Relaxed crystal structures

MnFe3B4 (Pm), relaxed in r2SCAN:
{"group": "Pm", "cell": {"a": 5.502, "b": 2.929, "c": 4.094, "beta": 90.23}, "sites": [["Mn", "1a", 0.177, 0, 0.123], ["Fe", "1b", 0.3246, 0.5, 0.6236], ["Fe", "1b", 0.8234, 0.5, 0.8845], ["Fe", "1a", 0.6798, 0, 0.3821], ["B", "1a", 0.035, 0, 0.6187], ["B", "1b", 0.4666, 0.5, 0.1171], ["B", "1b", 0.9647, 0.5, 0.3915], ["B", "1a", 0.5376, 0, 0.8902]]}
